Relaxed structures: amorphous Ni79Au11P10

A learned potential made each cell by melting and quenching, and DFT then relaxed it at 0 K.

A cell of the glass, with its volume free (Au10Ni77P10), relaxed in r2SCAN:
97
Lattice="10.3939 0 0 0 10.3939 0 0 0 10.3939" pbc="T T T"
Ni 5.9 0.056 0.193
Au 9.002 3.024 0.231
Ni 8.792 5.755 0.243
P 5.867 8.274 0.184
Ni 4.362 6.703 0.266
Ni 8.129 8.196 0.33
Ni 8.273 0.502 0.704
Ni 6.602 2.368 0.823
Ni 2.717 5.084 0.83
Au 2.297 8.1 0.76
Ni 6.651 6.374 0.946
Au 10.286 9.358 1.156
Ni 5.07 4.584 1.334
Ni 4.357 1.724 1.416
Ni 1.28 2.951 1.427
Ni 0.668 6.282 1.715
Ni 4.46 9.134 1.735
Au 2.222 0.293 1.843
Ni 7.429 4.37 2.09
P 3.373 3.525 2.208
Ni 9.811 4.34 2.248
Ni 6.693 8.476 2.297
Ni 8.628 6.822 2.354
Ni 6.379 0.539 2.502
Ni 3.59 6.663 2.563
Ni 8.378 1.948 2.661
Ni 5.679 2.91 2.935
Ni 8.506 9.765 2.9
P 0.078 2.411 3.224
Ni 6.019 6.208 3.183
Ni 1.743 4.577 3.312
Ni 0.077 8.106 3.327
Ni 2.31 2.161 3.54
Ni 4.276 0.376 3.573
Ni 2.569 8.789 3.576
Ni 0.466 0.17 3.678
P 1.687 6.731 3.729
Ni 4.199 4.719 3.894
P 7.928 5.46 3.957
Ni 5.091 8.341 3.997
Ni 10.076 5.743 4.154
Ni 8.947 3.527 4.409
Ni 7.812 7.601 4.621
Ni 6.723 1.795 4.656
Ni 6.855 9.816 4.657
P 9.387 9.251 4.8
Ni 4.373 2.501 4.863
Ni 6.431 4.151 4.886
Ni 8.844 0.931 4.993
Ni 3.49 6.883 5.052
Ni 2.549 0.642 5.335
Ni 0.526 1.928 5.296
Ni 5.762 6.332 5.539
P 3.571 9.077 5.47
Ni 2.35 3.336 5.659
Ni 1.628 5.625 5.659
Ni 10.374 7.502 5.721
Ni 4.996 0.474 5.832
Ni 8.45 5.634 6.151
Ni 4.337 4.48 6.305
Ni 0.529 9.896 6.333
Ni 8.029 3.115 6.453
Ni 5.49 8.653 6.559
Ni 8.443 8.871 6.732
Ni 7.206 0.603 6.798
Ni 5.817 2.616 6.804
Au 0.091 3.873 6.783
Ni 2.203 7.87 6.932
P 7.038 7.15 7.014
Ni 3.677 2.167 7.304
Ni 4.2 6.56 7.407
Ni 3.25 10.033 7.368
Ni 1.596 1.382 7.544
Ni 6.442 4.787 7.491
Au 9.513 1.364 7.584
Ni 2.445 4.693 7.681
Ni 0.395 6.164 7.712
P 0.01 8.254 7.78
Ni 5.357 0.501 8.192
Ni 8.675 4.615 8.453
Ni 8.583 7.042 8.498
Ni 6.776 8.894 8.632
Ni 7.347 2.539 8.656
Ni 4.212 8.428 8.91
Ni 1.483 9.318 8.874
Ni 6.119 6.602 8.969
P 7.471 0.469 9.079
Ni 4.415 4.854 9.131
Ni 2.452 6.623 9.096
Ni 9.262 9.599 9.078
Ni 5.125 2.586 9.38
Au 2.61 2.976 9.544
Au 3.418 0.354 9.808
Au 0.6 4.797 9.849
Ni 6.745 4.464 9.946
Ni 0.108 7.405 9.895
Au 0.541 1.157 9.986

A cell of the glass, with its volume free (Au12Ni80P10), relaxed in r2SCAN:
102
Lattice="10.5896 0 0 0 10.5896 0 0 0 10.5896" pbc="T T T"
P 3.886 4.048 0.032
Ni 5.907 5.046 0.104
Ni 1.4 10.532 0.052
P 7.658 3.78 0.292
Ni 3.692 10.016 0.337
Ni 5.65 2.597 0.365
Ni 8.017 1.682 0.61
Ni 5.661 7.927 0.747
Ni 3.731 6.085 0.845
Ni 6.209 10.454 0.874
Ni 8.636 8.173 1.112
Ni 9.733 3.48 1.175
Ni 2.211 8.318 1.266
Ni 10.349 1.2 1.448
Au 1.6 4.515 1.398
Ni 8.221 5.554 1.359
Ni 1.974 2.007 1.538
Ni 4.226 1.329 1.767
Ni 0.051 9.487 1.768
Au 0.013 6.768 2.014
Ni 4.283 4.038 2.133
Ni 8.468 10.478 2.133
Ni 6.976 3.502 2.436
Au 5.884 6.041 2.495
Ni 4.364 9.488 2.547
Ni 2.209 10.553 2.552
Au 6.783 8.764 2.919
Ni 6.448 0.945 2.982
Ni 8.735 1.999 3.098
Au 3.355 7.031 3.232
Ni 9.284 4.315 3.285
Ni 0.456 2.638 3.393
P 5.172 2.622 3.474
Ni 2.793 2.896 3.592
Ni 10.37 0.358 3.668
Ni 9.232 8.832 3.668
Au 8.264 6.494 3.834
Au 1.107 8.641 3.895
Ni 3.975 0.866 4.019
Au 1.136 5.192 4.011
Ni 5.699 4.406 4.557
Ni 3.351 9.313 4.73
Ni 8.078 0.29 4.766
Ni 5.614 9.86 4.818
Ni 7.816 3.23 4.899
Ni 1.751 0.836 4.974
Ni 3.465 5.053 5.032
Au 5.579 7.165 5.01
Ni 5.982 1.575 5.285
Ni 10.245 6.917 5.417
Ni 7.666 8.647 5.502
Ni 9.84 1.88 5.574
Ni 1.543 3.141 5.598
Ni 9.85 4.409 5.555
Ni 4 2.776 5.748
Au 2.245 7.278 5.883
Ni 10.258 9.798 5.852
Ni 7.473 5.466 6.017
Ni 3.982 0.387 6.295
Ni 6.205 3.51 6.744
Ni 1.155 5.229 6.81
Ni 1.972 9.747 6.802
Ni 7.64 1.519 6.862
Ni 5.053 5.613 6.895
P 9.188 8.029 6.871
P 0.674 1.009 6.979
Ni 6.244 10.176 7.017
P 3.185 4.318 7.065
Au 4.349 8.431 7.132
Ni 8.515 3.627 7.203
Ni 8.538 10.05 7.462
Ni 2.531 2.083 7.606
Ni 0.212 3.142 7.595
Ni 6.965 7.506 7.583
Ni 9.15 5.988 7.714
Ni 5.228 1.643 7.848
Ni 0.538 7.52 7.917
Ni 2.981 6.346 8.175
Ni 6.945 5.16 8.384
Ni 0.219 10.058 8.465
Ni 3.418 0.069 8.564
Ni 9.268 1.506 8.572
Ni 4.724 3.954 8.639
P 0.379 5.345 8.805
Ni 7.116 2.828 8.978
Ni 8.997 8.259 9.001
Ni 2.238 4.199 9.101
Ni 5.135 6.695 9.116
Ni 2.259 8.704 9.051
Ni 7.147 0.418 9.177
Ni 5.429 9.21 9.259
Ni 9.267 4.028 9.402
P 5.054 0.797 9.856
Au 0.689 2.306 9.941
Ni 7.4 6.807 9.993
Ni 3.295 2.039 10.057
Ni 9.719 6.324 10.24
Ni 1.633 6.477 10.21
P 7.363 9.031 10.201
P 3.743 7.88 10.286
Ni 0.286 8.425 10.354
Ni 9.267 10.307 10.368

A cell of the glass, with its volume free (Au10Ni77P10), relaxed in r2SCAN:
97
Lattice="10.394 0 0 0 10.394 0 0 0 10.394" pbc="T T T"
Ni 9.526 7.458 0.069
P 7.527 8.53 0.365
Ni 0.006 9.705 0.526
Ni 4.942 5.726 0.634
Ni 9.13 5.239 0.821
Ni 1.032 5.878 0.8
Ni 0.3 1.573 0.925
Ni 2.76 4.232 0.915
Ni 8.691 2.847 0.968
Ni 5.574 8.204 1.139
Ni 2.338 9.729 1.472
Au 4.974 2.674 1.627
Ni 3.272 7.325 1.627
Au 7.091 0.716 1.693
Ni 2.507 1.742 1.657
Ni 6.878 4.66 1.656
Ni 4.606 0.018 1.888
Ni 7.655 6.954 1.944
Ni 0.545 7.888 2.027
Ni 8.761 9.117 2.053
Ni 0.508 3.814 2.158
P 3.727 5.308 2.546
P 8.766 4.048 2.785
Ni 0.455 10.154 2.808
Ni 9.174 1.435 3.03
Ni 9.678 6.015 3.036
Ni 5.495 6.581 2.966
P 4.477 8.644 3.08
Ni 7.095 2.785 3.215
Ni 1.777 6.059 3.163
Ni 6.648 9.086 3.346
Ni 2.977 3.289 3.358
Ni 2.869 0.327 3.588
Ni 1.016 1.859 3.617
Ni 2.29 8.482 3.584
Ni 5.255 4.304 3.703
Ni 4.946 1.56 3.948
P 8.298 7.569 3.973
Ni 7.459 5.369 4.161
Ni 9.029 9.688 4.346
Ni 0.124 7.864 4.379
Au 0.864 4.246 4.708
Ni 4.087 7.306 4.776
Au 7.249 0.892 4.935
Ni 8.88 3.349 4.859
Ni 3.271 5.099 4.983
Ni 4.781 9.733 4.997
Ni 0.94 10.125 5.056
P 4.135 3.049 5.232
P 1.95 6.901 5.234
Ni 6.443 7.507 5.16
Ni 6.462 3.331 5.501
Ni 9.533 5.937 5.565
Ni 2.982 1.133 5.724
Ni 5.476 5.482 6.001
Ni 2.752 8.931 5.972
Au 0.582 2.022 6.157
Ni 8.601 7.967 6.165
Ni 5.2 1.511 6.506
Ni 7.816 4.868 6.731
Ni 0.63 7.656 6.752
Au 9.351 10.228 6.902
Ni 4.594 7.705 7.037
Au 6.484 9.529 6.978
Ni 3.903 3.948 7.124
Ni 2.805 6.135 7.181
Au 8.342 2.346 7.26
Ni 6.861 6.878 7.428
Ni 1.545 10.346 7.364
Au 0.034 4.373 7.513
Ni 4.048 10.088 7.849
Ni 6.141 3.449 7.899
Ni 2.968 1.91 8.087
Ni 9.141 6.551 8.058
Ni 2.497 8.318 8.25
Ni 5.078 5.626 8.459
P 5.265 1.479 8.623
Ni 0.444 1.855 8.701
Ni 8.085 8.627 8.722
Ni 0.107 8.846 8.714
Ni 2.281 4.371 8.843
Ni 0.911 6.383 8.859
Ni 5.543 7.88 9.142
Ni 8.372 4.204 9.155
Ni 1.839 0.064 9.637
Au 8.72 0.759 9.623
Ni 4.374 3.459 9.582
Ni 3.209 6.501 9.635
Ni 6.093 10.127 9.827
P 6.36 4.471 9.898
Ni 7.345 6.401 9.872
Ni 6.69 2.325 10.041
P 2.081 2.43 10.028
Ni 0.311 3.837 10.14
Ni 3.78 8.997 10.135
Ni 3.935 1.019 10.226
Ni 1.593 8.033 10.374

A cell of the glass, with its volume free (Au12Ni81P10), relaxed in r2SCAN:
103
Lattice="10.6377 0 0 0 10.6377 0 0 0 10.6377" pbc="T T T"
Ni 0.965 6.468 0.165
Ni 4.905 8.399 0.164
Ni 5.988 0.19 0.322
Ni 4.289 1.933 0.34
Ni 2.25 8.804 0.35
Ni 0.399 4.04 0.465
Au 9.14 5.672 0.652
Ni 7.048 7.063 0.654
Ni 9.141 8.397 0.746
Au 8.574 2.92 0.818
Ni 0.319 1.751 0.863
Ni 2.37 0.626 1.033
Ni 4.988 6.029 0.966
Ni 2.35 2.984 1.122
P 7.076 9.16 1.146
Ni 8.441 0.325 1.162
Ni 0.208 10.046 1.261
Ni 2.666 5.338 1.364
Ni 4.494 3.844 1.743
Ni 6.25 2.191 1.801
Ni 4.175 9.937 1.757
Ni 3.407 7.587 2.065
Ni 0.808 7.861 2.148
Au 6.908 4.734 2.441
Ni 0.466 5.38 2.422
Ni 5.732 8.119 2.509
P 2.119 9.647 2.579
P 9.943 1.022 2.663
Ni 4.082 1.614 2.68
Ni 6.254 0.003 2.76
Ni 0.171 3.07 2.919
Ni 9.166 6.949 2.867
Ni 8.178 9.11 3.049
Ni 1.674 1.176 3.271
Ni 8.04 1.837 3.32
Ni 2.492 3.666 3.306
Ni 4.697 5.737 3.322
Ni 2.444 6.107 3.671
Ni 0.052 9.943 3.7
Ni 4.872 3.446 3.996
Au 9.056 4.548 4.112
P 0.333 6.917 4.052
Ni 3.843 10.277 4.101
Au 7.043 6.871 4.33
Ni 4.244 7.804 4.321
Ni 1.877 8.458 4.413
Ni 5.934 1.317 4.7
Ni 6.004 9.42 4.831
Ni 10.022 1.441 4.856
Ni 0.746 4.97 4.879
Ni 3.396 1.804 4.992
Ni 9.63 8.294 4.982
Ni 6.906 3.659 5.071
Ni 8.19 10.362 5.096
Ni 1.275 2.72 5.249
Ni 3.096 4.315 5.427
Ni 1.729 0.1 5.477
P 7.919 1.894 5.519
Ni 5.215 5.269 5.722
P 10.244 10.177 6.07
Au 2.796 6.724 6.204
Ni 3.45 9.183 6.172
Ni 4.877 3.029 6.361
Ni 4.729 0.484 6.55
Ni 9.913 3.43 6.515
Ni 7.968 8.049 6.516
Au 5.509 7.615 6.587
Au 7.712 5.409 6.726
Au 10.258 6.562 6.792
Ni 1.067 8.815 7.011
Ni 1.403 4.713 7.121
Ni 6.836 10.011 7.135
Ni 8.959 1.065 7.155
Ni 2.658 2.671 7.229
Ni 0.672 1.303 7.269
Ni 6.665 1.859 7.394
Ni 2.711 0.18 7.739
Ni 3.768 4.882 7.804
Ni 9.214 9.436 7.946
Ni 5.951 4.1 8.155
P 0.627 3.214 8.411
Ni 4.542 8.96 8.402
Ni 1.67 6.768 8.457
Ni 4.438 2.022 8.578
Au 8.38 3.492 8.66
P 5.692 0.219 8.771
P 2.366 8.851 8.819
Au 8.515 7.043 8.949
Ni 10.415 5.153 8.985
Au 5.639 6.506 9.058
Ni 7.873 0.599 9.249
Ni 10.038 1.692 9.342
Ni 2.133 2.065 9.544
Ni 0.147 8.323 9.481
Ni 6.909 8.972 9.519
Ni 2.13 4.584 9.572
Ni 1.106 10.568 9.595
Ni 3.726 10.544 9.903
Ni 6.368 2.4 9.967
Ni 4.395 4.134 10.035
P 9.633 10.153 10.013
Ni 3.282 6.72 10.116
Ni 6.761 4.667 10.491

A cell of the glass, with its volume free (Au10Ni77P10), relaxed in r2SCAN:
97
Lattice="10.3916 0 0 0 10.3916 0 0 0 10.3916" pbc="T T T"
P 2.261 4.623 0.11
Ni 1.429 6.763 0.064
Ni 6.543 10.208 0.091
Ni 5.187 1.736 0.204
Ni 7.542 2.173 0.334
P 7.281 6.037 0.435
Ni 5.988 4.131 0.548
Ni 3.704 7.658 0.652
Ni 0.842 0.38 0.798
Ni 7.825 8.218 0.845
Ni 9.36 6.113 1.038
Ni 3.775 3.421 1.111
Ni 1.429 2.69 1.348
P 0.749 8.544 1.291
P 5.579 8.653 1.31
P 9.48 1.461 1.499
Ni 9.44 3.597 1.503
Ni 5.664 6.504 1.699
Ni 2.819 9.678 1.795
Ni 1.078 5.098 1.878
Ni 3.435 5.653 1.906
Ni 7.571 0.5 2.102
Ni 5.997 2.324 2.226
Ni 9.651 9.708 2.327
Ni 7.55 4.964 2.376
Ni 3.445 1.589 2.463
Ni 2.059 7.369 2.528
Ni 5.234 10.386 2.482
Ni 5.132 4.381 2.882
Ni 10.075 7.337 2.918
Ni 4.298 8.071 3.044
P 9.579 5.086 3.173
Ni 2.839 3.906 3.414
Au 7.671 8.522 3.405
Au 1.187 0.729 3.462
Ni 0.548 3.337 3.508
Ni 9.171 1.676 3.654
Au 7.22 3.198 4.242
Ni 1.066 5.599 4.246
Ni 3.392 10.084 4.153
Ni 5.032 1.67 4.26
Au 6.084 6.298 4.325
Ni 7.094 0.574 4.445
Ni 3.45 6.143 4.431
Au 1.375 8.213 4.783
Ni 2.86 2.096 4.939
Ni 4.74 3.994 5.144
Au 8.863 6.651 5.137
Au 5.537 8.983 5.093
Au 9.542 9.769 5.147
Ni 9.467 4.103 5.291
Ni 0.557 2.17 5.561
Ni 2.449 4.338 5.965
Ni 1.724 0.06 6.075
Ni 8.622 1.638 6.086
Ni 4.244 0.535 6.217
Ni 3.38 8.532 6.28
Ni 6.236 1.985 6.466
Au 6.918 4.619 6.511
Ni 0.853 6.303 6.511
P 3.061 6.425 6.589
Ni 7.336 9.976 6.612
P 4.249 2.875 6.899
Au 6.71 7.315 7.052
Ni 9.301 8.016 7.225
Ni 0.531 3.901 7.308
Ni 2.367 1.971 7.356
Ni 4.497 5.069 7.464
Ni 9.123 5.44 7.475
P 10.322 1.884 7.612
Ni 1.247 8.572 7.669
Ni 9.407 10.301 7.78
Ni 8.548 3.151 7.881
Ni 5.37 9.362 7.9
Ni 3.09 10.061 8.093
Ni 4.862 1.203 8.4
Ni 2.182 5.405 8.413
Ni 7.338 1.028 8.502
Ni 3.647 7.568 8.513
P 0.22 6.723 8.563
Ni 6.26 3.147 8.729
Ni 1.017 0.475 8.815
Ni 7.678 9.026 8.781
Ni 6.381 5.505 8.884
Ni 3.877 3.322 9.059
Ni 8.447 6.832 9.213
Ni 1.563 2.927 9.338
Ni 0.084 4.798 9.654
Ni 5.833 7.693 9.706
Ni 10.105 8.567 9.705
Ni 9.78 2.294 9.786
Ni 8.208 4.292 9.908
Ni 2.094 9.045 9.947
Ni 4.21 5.581 9.965
Ni 4.334 9.755 10.113
Ni 8.873 0.079 10.293
Ni 2.907 1.221 10.256

A cell of the glass, with its volume free (Au12Ni81P10), relaxed in r2SCAN:
103
Lattice="10.6236 0 0 0 10.6236 0 0 0 10.6236" pbc="T T T"
Ni 9.709 5.332 0.104
Ni 5.48 9.897 0.477
Ni 7.837 3.704 0.656
Ni 5.143 6.771 0.729
Au 4.031 1.523 0.774
Ni 1.07 4.151 0.834
Ni 6.529 1.587 0.913
P 8.342 6.816 0.855
Au 5.288 4.078 1.083
Ni 0.823 6.812 1.088
Ni 3.103 5.622 1.326
Ni 8.789 1.615 1.435
Au 3.395 8.435 1.39
Ni 7.853 10.097 1.41
Ni 10.254 10.411 1.743
Ni 2.103 0.164 1.917
P 9.744 3.601 1.959
Ni 2.878 3.367 2.24
Ni 6.894 5.769 2.304
Ni 9.361 8.119 2.263
Au 6.354 8.3 2.44
Ni 0.707 2.188 2.456
Ni 9.261 5.66 2.569
Ni 1.14 8.769 2.577
Ni 7.506 3.322 2.998
Au 4.553 10.348 2.988
Ni 5.112 2.466 3.139
Ni 0.926 4.813 3.05
Ni 6.967 0.914 3.165
Ni 2.504 6.785 3.304
P 0.351 6.883 3.297
Au 4.643 5.142 3.502
Ni 9.3 1.507 3.717
Ni 8.666 9.916 3.714
Ni 2.864 1.477 3.778
Ni 0.583 0.148 3.853
Ni 9.676 3.757 4.191
P 7.87 5.125 4.286
Ni 7.988 7.441 4.333
Ni 2.525 4.077 4.537
Au 4.609 7.604 4.583
Ni 10.37 8.532 4.583
Ni 6.499 9.585 4.669
Ni 0.935 2.317 4.833
Au 2.318 9.242 4.843
Ni 10.008 6.014 5.032
Ni 5.24 0.928 5.119
P 4.099 2.734 5.145
Ni 6.343 3.335 5.189
Ni 7.677 0.904 5.408
Ni 6.333 5.909 5.552
Au 2.03 6.277 5.823
Ni 9.49 2.137 6
Ni 8.573 9.244 6.016
Ni 4.308 4.782 6.188
Ni 4.436 9.484 6.235
Ni 0.156 10.376 6.246
Ni 2.851 0.819 6.267
Ni 8.455 4.375 6.29
Ni 0.355 4.113 6.447
Ni 6.373 8.15 6.425
Ni 8.289 6.808 6.679
Ni 2.573 3.224 6.823
Ni 10.516 7.626 6.797
P 0.945 1.797 6.915
Ni 5.088 2.246 7.138
Ni 6.455 10.581 7.195
Ni 4.34 7.063 7.285
Ni 7.491 2.399 7.356
Ni 6.321 4.589 7.519
P 9.933 5.613 7.616
Au 2.159 8.631 7.632
Ni 8.784 0.377 7.682
P 4.277 0.161 7.855
Ni 2.655 5.43 8.112
Ni 7.825 8.739 8.187
Ni 10.017 2.349 8.258
P 4.161 3.832 8.263
Ni 6.449 6.785 8.301
Ni 1.167 0.325 8.433
Ni 10.133 9.212 8.399
Ni 3.193 1.814 8.718
Ni 5.268 8.907 8.696
Ni 8.472 4.254 8.779
Ni 0.561 4.397 8.952
Ni 8.754 6.785 9.083
Ni 0.544 6.971 9.085
Ni 5.601 0.981 9.332
Ni 6.081 3.316 9.425
Ni 4.776 5.551 9.38
Ni 7.972 1.92 9.594
Ni 3.256 7.421 9.649
Ni 3.395 10.131 9.748
Ni 7.471 10.309 9.75
Ni 9.783 0.433 10.028
P 1.94 5.708 10.147
Ni 3.091 3.8 10.178
Ni 6.981 5.585 10.274
Ni 6.888 8.067 10.397
Ni 9.907 2.933 10.458
Ni 9.228 8.695 10.54
Au 1.12 9.211 10.51
Au 1.425 1.668 10.575
